Relaxed surfaces of Ba3Pt7Au8 (P-62m)

Miller indices refer to the conventional cell with roughly a = 9.8 Å, c = 4.5 Å. A slab's termination, or an adsorbate's site, needn't be the most stable one. Unless it was free, the lattice is the bulk crystal's, which may come from another functional.

A (10-10) slab (32 Au, 12 Ba and 28 Pt atoms), relaxed in r2SCAN with the first 44 atoms held:
72
Lattice="8.9349 0 0 4.4674 9.818 0 0 0 32.8444" pbc="T T F"
Pt 2.234 1.614 12.1
Pt 6.701 1.614 12.1
Au 4.467 3.232 12.093
Au 8.935 3.232 12.093
Au 0 0 12.164
Au 4.467 0 12.164
Ba 4.467 6.533 12.185
Ba 8.935 6.533 12.185
Au 2.234 4.076 13.555
Au 6.701 4.076 13.555
Pt 6.701 9.067 13.594
Pt 11.169 9.067 13.594
Ba 4.467 1.661 14.998
Ba 8.935 1.661 14.998
Pt 4.467 4.909 14.998
Pt 8.935 4.909 14.998
Au 6.701 6.576 14.998
Au 11.169 6.576 14.998
Au 4.467 8.264 14.998
Au 8.935 8.264 14.998
Au 2.234 4.076 16.442
Au 6.701 4.076 16.442
Pt 6.701 9.067 16.403
Pt 11.169 9.067 16.403
Au 0 0 17.833
Au 4.467 0 17.833
Ba 4.467 6.533 17.811
Ba 8.935 6.533 17.811
Pt 2.234 1.614 17.897
Pt 6.701 1.614 17.897
Au 4.467 3.232 17.904
Au 8.935 3.232 17.904
Pt 6.701 8.955 19.198
Pt 11.169 8.955 19.198
Pt 2.234 4.046 19.301
Pt 6.701 4.046 19.301
Pt 6.701 6.523 20.603
Pt 11.169 6.523 20.603
Au 4.467 8.141 20.596
Au 8.935 8.141 20.596
Ba 4.467 1.624 20.688
Ba 8.935 1.624 20.688
Au 4.467 4.909 20.667
Au 8.935 4.909 20.667
Au 6.701 9.018 8.139
Pt 6.701 4.092 8.222
Ba 4.515 1.646 9.294
Ba 8.888 1.646 9.294
Au 4.378 5.001 9.287
Au 9.024 5.001 9.287
Au 4.392 8.082 9.356
Au 9.01 8.082 9.356
Pt 6.701 6.526 9.531
Pt 11.169 6.543 9.658
Pt 2.234 4.045 10.712
Pt 6.701 4.045 10.793
Pt 6.701 8.961 10.843
Pt 11.169 9.008 10.779
Pt 6.701 4.185 22.025
Au 6.701 8.964 22.006
Pt 2.234 4.135 22.093
Au 11.169 8.942 22.133
Au 2.234 1.686 23.439
Pt 4.482 0.063 23.459
Pt 8.92 0.063 23.459
Au 6.701 1.597 23.509
Au 4.412 3.244 23.548
Au 8.99 3.244 23.548
Ba 4.539 6.546 23.502
Ba 8.864 6.546 23.502
Pt 6.701 4.212 24.598
Au 6.701 9.016 24.747

A (10-10) slab (16 Au, 6 Ba and 14 Pt atoms), relaxed in r2SCAN with the first 15 atoms held:
36
Lattice="4.4674 0 0 0 9.818 0 0 0 31.4011" pbc="T T F"
Au 0 0 12.164
Ba 0 3.285 12.185
Pt 2.234 0.751 13.594
Au 2.234 5.742 13.555
Au 0 1.554 14.998
Au 2.234 3.242 14.998
Pt 0 4.909 14.998
Ba 0 8.157 14.998
Pt 2.234 0.751 16.403
Au 2.234 5.742 16.442
Au 0 0 17.833
Ba 0 3.285 17.811
Au 0 6.586 17.904
Pt 2.234 8.204 17.897
Pt 2.234 0.863 19.198
Au 2.234 0.749 8.103
Pt 2.234 5.767 8.193
Au 0 4.734 9.167
Ba 0 8.118 9.202
Au 0 1.756 9.301
Pt 2.234 3.292 9.552
Pt 2.234 0.869 10.842
Pt 2.234 5.78 10.789
Au 0 6.622 12.101
Pt 2.234 8.221 12.068
Pt 2.234 5.706 19.279
Au 0 1.636 20.605
Pt 2.234 3.272 20.677
Au 0 4.922 20.687
Ba 0 8.186 20.652
Au 2.234 0.892 22.184
Pt 2.234 5.604 22.169
Pt 0 9.662 23.311
Ba 0 3.234 23.387
Au 0 6.579 23.441
Au 2.234 8.153 23.439

A (30-31) slab (40 Au, 15 Ba and 35 Pt atoms), relaxed in r2SCAN with the first 21 atoms held:
90
Lattice="9.818 0 0 4.909 15.8719 0 0 0 27.7119" pbc="T T F"
Pt 1.614 2.656 12.578
Au 11.485 13.203 12.632
Pt 6.523 7.878 12.686
Au 4.076 1.877 13.807
Pt 9.067 1.856 13.84
Au 3.232 4.546 13.769
Ba 6.533 4.497 13.847
Au 9.818 4.508 13.829
Pt 4.046 7.181 13.785
Au 4.909 9.799 13.829
Ba 11.442 9.81 13.811
Pt 4.158 12.451 13.818
Ba 6.57 15.089 13.829
Pt 9.818 15.089 13.829
Au 13.173 15.089 13.829
Pt 8.955 7.126 13.872
Au 8.141 9.761 13.889
Au 8.985 12.43 13.851
Au 6.576 1.104 15.025
Pt 11.432 6.429 14.971
Pt 6.523 11.65 15.08
Pt 6.545 0.111 8.404
Ba 1.644 2.266 8.903
Ba 6.552 7.619 8.943
Au 8.037 12.755 8.932
Ba 11.447 12.878 8.884
Au 4.926 2.191 8.989
Au 8.161 2.185 9.037
Au 3.329 7.388 9.007
Au 4.98 12.651 9.046
Au 8.986 4.875 9.083
Au 8.961 10.2 9.064
Pt 9.025 15.38 9.142
Pt 4.117 4.804 9.178
Pt 9.679 7.47 9.185
Pt 4.167 10.076 9.179
Pt 13.834 15.328 9.197
Pt 6.511 14.718 10.087
Au 11.476 9.346 10.163
Pt 6.53 4.05 10.328
Au 3.159 0.77 11.346
Au 9.881 0.742 11.413
Pt 4.057 3.364 11.437
Au 4.955 6.046 11.421
Ba 11.439 6.001 11.378
Pt 9.931 11.342 11.389
Au 13.101 11.332 11.414
Au 8.951 13.935 11.443
Ba 6.537 0.76 11.497
Pt 8.948 3.338 11.48
Au 8.103 6.011 11.473
Pt 4.158 8.669 11.452
Au 8.999 8.682 11.507
Ba 6.58 11.331 11.48
Pt 13.999 13.933 11.475
Au 4.034 0.367 16.209
Pt 9.099 0.372 16.178
Ba 1.668 2.996 16.194
Au 8.196 2.965 16.243
Au 4.082 5.642 16.17
Pt 9.087 5.639 16.205
Ba 6.53 8.247 16.215
Au 3.181 8.317 16.176
Au 9.874 8.275 16.246
Pt 8.955 10.928 16.235
Pt 4.041 10.959 16.182
Ba 11.436 13.529 16.152
Au 4.961 13.558 16.243
Pt 5.005 2.956 16.276
Au 8.062 13.524 16.314
Pt 11.425 10.211 17.423
Au 6.578 4.917 17.467
Pt 6.509 15.453 17.565
Pt 9.117 4.206 18.464
Pt 4.817 6.789 18.542
Pt 8.943 9.516 18.505
Pt 9.019 14.795 18.509
Pt 13.827 14.852 18.457
Au 9.897 1.632 18.626
Au 4.031 4.119 18.591
Au 4.064 9.459 18.589
Au 13.055 12.14 18.594
Au 3.138 1.551 18.714
Au 8.317 6.819 18.654
Au 9.834 12.118 18.66
Ba 6.541 1.436 18.782
Ba 11.509 6.781 18.77
Ba 6.545 12.088 18.828
Pt 11.445 14.203 19.249
Au 6.535 8.734 19.435

A (11-20) slab (24 Au, 9 Ba and 21 Pt atoms), relaxed in r2SCAN with the first 18 atoms held:
54
Lattice="4.4674 0 0 0 17.0053 0 0 0 28.9619" pbc="T T F"
Au 0 5.597 12.809
Au 0 11.408 12.809
Au 0 0 12.932
Pt 2.234 4.2 13.624
Pt 2.234 12.805 13.624
Pt 2.234 1.404 13.735
Au 2.234 7.059 13.653
Au 2.234 9.946 13.653
Pt 2.234 15.601 13.735
Au 0 2.834 14.486
Pt 0 8.503 14.486
Au 0 14.171 14.486
Ba 0 0 16.147
Pt 2.234 2.898 16.101
Ba 0 5.69 16.11
Ba 0 11.316 16.11
Pt 2.234 14.107 16.101
Au 2.234 8.503 16.153
Au 0 2.936 8.079
Au 0 8.503 8.145
Au 0 14.07 8.079
Au 2.234 1.478 8.75
Au 2.234 15.527 8.75
Pt 2.234 4.284 8.891
Pt 2.234 12.722 8.891
Pt 2.234 7.153 8.958
Pt 2.234 9.852 8.958
Pt 0 0 9.314
Au 0 5.703 9.256
Au 0 11.302 9.256
Au 2.234 0 11.208
Ba 0 2.81 11.195
Pt 2.234 5.62 11.236
Ba 0 8.503 11.245
Pt 2.234 11.385 11.236
Ba 0 14.196 11.195
Au 0 2.869 17.747
Au 0 14.136 17.747
Au 0 8.503 17.861
Pt 2.234 4.282 18.513
Pt 2.234 12.724 18.513
Au 2.234 1.417 18.582
Pt 2.234 7.086 18.604
Pt 2.234 9.92 18.604
Au 2.234 15.588 18.582
Au 0 5.69 19.409
Au 0 11.316 19.409
Pt 0 0 19.591
Pt 2.234 5.561 20.926
Pt 2.234 11.444 20.926
Ba 0 2.932 21.017
Ba 0 8.503 21.009
Ba 0 14.073 21.017
Au 2.234 0 21.111

A (21-31) slab (32 Au, 12 Ba and 28 Pt atoms), relaxed in r2SCAN with the first 30 atoms held:
72
Lattice="10.7866 0 0 -0.7677 13.2528 0 0 0 25.828" pbc="T T F"
Pt 8.41 5.576 10.96
Ba 5.179 3.917 11.409
Au 8.604 8.292 11.4
Pt -0.526 10.497 11.414
Au 1.083 12.735 11.422
Pt -0.224 3.866 11.477
Pt 1.99 2.192 11.908
Pt 4.245 0.57 12.248
Ba 9.647 0.512 12.311
Au 3.867 7.136 12.316
Pt 5.551 9.357 12.292
Au 2.174 4.907 12.357
Au 5.717 12.108 12.71
Au 6.642 1.62 13.118
Pt 8.309 3.818 13.134
Au 10.019 5.979 13.161
Ba 2.594 10.389 13.155
Au 7.993 10.387 13.153
Pt 10.26 8.695 13.568
Pt 2.091 0.363 14.023
Au 3.701 2.601 14.031
Ba 7.029 7.037 14.018
Au -0.332 11.411 14.009
Pt 1.627 6.985 14.086
Pt 3.84 5.311 14.517
Ba 0.711 3.631 14.92
Pt 6.095 3.689 14.857
Au 5.717 10.256 14.925
Pt 7.401 12.476 14.9
Au 4.024 8.026 14.966
Au 2.219 8.621 8.048
Au 5.452 12.963 7.995
Ba 9.692 4.256 8.109
Pt 3.766 10.892 8.074
Au 4.31 4.037 8.274
Pt 6.483 2.414 8.51
Ba 3.277 0.813 8.722
Au 6.743 5.169 8.691
Au 10.085 9.433 8.726
Pt 8.473 7.289 8.891
Pt 8.652 0.647 8.996
Pt 9.997 12.304 9.41
Ba 7.092 10.608 9.493
Pt 3.542 6.333 9.554
Pt 1.52 10.762 9.623
Au 0.277 1.749 9.692
Au 1.989 4.038 9.697
Au 3.921 8.989 10.135
Au 6.114 7.235 10.503
Pt 6.44 0.685 10.581
Au 8.179 2.864 10.58
Ba 0.775 7.32 10.637
Au 4.017 11.762 10.559
Au 8.332 1.956 15.298
Pt 10.231 7.027 15.741
Au 10.686 0.164 15.802
Au 8.405 4.656 15.791
Au 1.195 9.168 15.812
Ba 5.164 0.316 15.966
Pt 1.531 11.871 16.053
Pt 3.863 3.567 16.537
Pt 3.567 10.208 16.587
Au 5.617 5.723 16.691
Ba 8.942 10.027 16.725
Au 2.144 1.467 16.776
Pt 5.856 8.449 16.967
Pt 8.029 6.948 17.188
Pt 10.1 2.352 17.305
Ba 2.485 6.55 17.415
Au 8.419 0.091 17.482
Au 5.991 11.17 17.56
Au 10.2 5.077 17.743

A (11-21) slab (32 Au, 12 Ba and 28 Pt atoms), relaxed in r2SCAN with the first 30 atoms held:
72
Lattice="10.7866 0 0 -2.6179 10.4641 0 0 0 29.4968" pbc="T T F"
Au 8.169 1.252 12.25
Pt 3.701 4.74 12.25
Au -0.768 8.228 12.25
Ba 5.179 2.063 13.343
Pt 8.41 3.781 13.322
Ba 0.744 5.525 13.343
Au 6.143 5.523 13.341
Au 3.867 7.299 13.341
Pt 1.627 9.076 13.322
Pt 1.99 0.267 13.396
Pt -0.224 1.996 13.396
Ba 7.029 9.004 13.368
Au 8.604 6.301 14.425
Au 4.024 9.876 14.425
Au 2.174 2.785 14.508
Pt 8.309 1.536 14.989
Au 3.867 4.954 15.024
Pt -0.526 8.433 14.989
Au 3.701 0.134 15.554
Au -0.768 3.623 15.554
Pt 5.551 7.111 15.554
Pt 6.095 0.982 16.626
Ba 7.029 4.433 16.647
Pt -0.526 6.151 16.626
Ba 2.594 7.895 16.647
Au 7.993 7.893 16.645
Au 5.717 9.67 16.645
Ba 0.711 0.91 16.672
Pt 3.84 2.638 16.701
Pt 1.627 4.366 16.701
Au 6.662 8.534 8.004
Au 0.198 0.253 8.491
Au 8.195 6.153 8.757
Au 3.981 9.443 8.757
Pt 1.783 2.284 9.13
Ba 9.635 3.193 9.843
Ba 0.759 10.122 9.843
Au 4.261 3.032 10.06
Au 1.908 4.869 10.06
Ba 5.138 6.582 10.081
Pt 6.375 1.312 10.18
Pt -0.275 6.503 10.18
Pt 8.325 8.385 10.182
Pt 6.114 10.111 10.182
Au 6.708 3.839 11.064
Au 2.096 7.44 11.064
Au 0.332 0.425 11.256
Pt 8.306 5.992 11.641
Pt 3.797 9.512 11.641
Au 2.014 2.581 11.784
Au 8.475 1.77 17.759
Au 4.033 5.166 17.772
Au -0.34 8.652 17.759
Pt 3.995 0.302 18.278
Pt -0.676 3.948 18.278
Au 5.779 7.403 18.404
Au 5.619 2.448 18.806
Au 1.011 6.045 18.806
Pt 7.485 9.589 18.838
Au 10.282 1.634 19.916
Pt 7.985 3.468 19.917
Pt 5.741 5.1 19.885
Pt 3.554 6.808 19.885
Pt 1.426 8.588 19.917
Au -0.91 10.371 19.916
Ba 8.721 6.84 20.089
Ba 4.519 10.12 20.089
Ba 2.659 3.406 20.172
Au 4.251 0.676 21.012
Au -0.376 4.288 21.012
Pt 5.785 2.896 21.369
Pt 1.405 6.315 21.369

A (21-30) slab (32 Au, 12 Ba and 28 Pt atoms), relaxed in r2SCAN with the first 30 atoms held:
72
Lattice="4.4674 0 0 0 25.976 0 0 0 29.2148" pbc="T T F"
Au 0 3.711 12.219
Ba 0 12.346 12.211
Au 0 21.09 12.165
Pt 2.234 25.383 12.282
Pt 2.234 22.616 12.701
Au 2.234 9.592 12.784
Ba 0 6.822 13.274
Au 0 15.384 13.263
Au 2.234 19.814 13.27
Au 0 24.121 13.29
Pt 2.234 4.079 13.792
Au 2.234 16.979 13.816
Pt 2.234 14.166 14.327
Ba 0 1.242 14.385
Au 0 9.911 14.442
Pt 0 18.554 14.361
Pt 2.234 24.362 14.887
Pt 2.234 11.442 14.965
Au 0 4.391 15.379
Au 0 12.988 15.433
Ba 0 21.624 15.425
Pt 2.234 8.684 15.496
Pt 2.234 5.917 15.915
Au 2.234 18.869 15.998
Au 2.234 3.115 16.484
Au 0 7.422 16.504
Ba 0 16.099 16.488
Au 0 24.662 16.477
Au 2.234 0.281 17.03
Pt 2.234 13.356 17.006
Au 0 17.289 8.164
Pt 2.234 21.486 8.156
Pt 2.234 18.74 8.706
Au 0 20.197 8.702
Au 0 11.861 9.128
Ba 0 3.096 9.201
Pt 2.234 16.129 9.209
Au 2.234 0.373 9.554
Pt 2.234 13.328 9.663
Au 0 14.776 9.762
Ba 0 23.425 9.898
Au 0 6.213 10.144
Au 2.234 10.56 10.062
Au 2.234 7.694 10.616
Pt 2.234 20.789 10.647
Pt 2.234 4.89 11.043
Pt 0 9.253 10.955
Au 0 0.567 11.24
Ba 0 17.91 11.215
Pt 2.234 2.173 11.718
Pt 2.234 15.084 11.723
Ba 0 10.571 17.514
Pt 2.234 23.443 17.489
Au 0 19.225 17.644
Pt 0 1.858 17.722
Pt 2.234 7.603 18.112
Pt 2.234 20.737 18.134
Ba 0 4.984 18.649
Pt 2.234 17.959 18.606
Au 0 22.201 18.709
Au 0 13.65 18.876
Pt 2.234 15.21 18.997
Au 2.234 2.138 19.216
Au 0 8.144 19.634
Ba 0 25.273 19.737
Au 2.234 12.391 19.754
Au 0 16.465 19.84
Pt 2.234 22.801 20.084
Au 2.234 9.58 20.155
Pt 0 11.036 20.402
Ba 0 19.629 20.767
Pt 2.234 17.192 21.096

A (20-21) slab (32 Au, 12 Ba and 28 Pt atoms), relaxed in r2SCAN with the first 30 atoms held:
72
Lattice="9.818 0 0 4.909 12.334 0 0 0 27.6245" pbc="T T F"
Au 3.232 2.614 11.461
Ba 6.533 2.55 11.527
Au 9.818 2.565 11.512
Pt 4.046 5.195 11.988
Au 11.485 11.327 12.025
Pt 8.955 5.125 12.062
Au 4.909 7.755 12.539
Ba 11.442 7.77 12.523
Au 8.141 7.706 12.59
Pt 11.432 4.227 13.005
Pt 4.158 10.359 13.042
Au 8.985 10.332 13.071
Ba 1.661 0.611 13.565
Pt 4.909 0.611 13.565
Au 8.264 0.611 13.565
Au 4.076 3.224 14.059
Pt 9.067 3.197 14.088
Pt 6.523 9.329 14.125
Au 3.232 5.85 14.54
Ba 6.533 5.787 14.607
Au 9.818 5.801 14.592
Au 6.576 2.229 15.105
Pt 4.046 8.432 15.068
Pt 8.955 8.361 15.142
Au 4.909 10.991 15.618
Ba 11.442 11.006 15.603
Au 8.141 10.942 15.67
Pt 9.067 1.261 16.122
Pt 11.432 7.464 16.085
Au 4.076 1.234 16.151
Au 9.095 9.247 8.047
Pt 4.014 9.037 8.151
Au 7.991 11.72 8.27
Pt 6.548 2.561 8.387
Au 5.006 11.563 8.392
Ba 11.473 11.718 8.355
Pt 4.128 1.847 9.019
Au 11.474 7.988 9.031
Pt 8.931 1.773 9.051
Ba 11.486 4.505 9.254
Au 4.948 4.486 9.398
Au 8.16 4.432 9.468
Pt 1.608 1.027 9.851
Pt 4.096 7.038 9.977
Au 9.056 7.031 9.965
Ba 6.592 9.565 10.36
Pt 9.839 9.699 10.556
Au 13.197 9.719 10.564
Pt 6.538 6.115 10.996
Au 8.946 12.279 10.986
Pt 13.993 12.284 11.027
Ba 1.672 3.808 16.573
Pt 4.924 3.772 16.627
Au 8.253 3.813 16.626
Au 4.039 6.463 17.08
Pt 9.077 6.526 17.205
Pt 1.617 0.244 17.268
Au 9.788 9.121 17.703
Au 13.213 9.07 17.82
Au 6.549 5.393 18.016
Ba 6.59 9.301 18.055
Pt 9.055 11.745 18.144
Pt 13.85 11.798 18.096
Au 9.907 2.039 18.727
Pt 11.477 10.931 18.736
Ba 6.549 1.779 18.814
Au 3.12 1.919 18.823
Pt 9.134 4.579 19.07
Au 4.016 4.437 19.159
Pt 4.984 7.015 19.513
Ba 11.373 6.927 19.589
Au 7.81 6.797 19.921
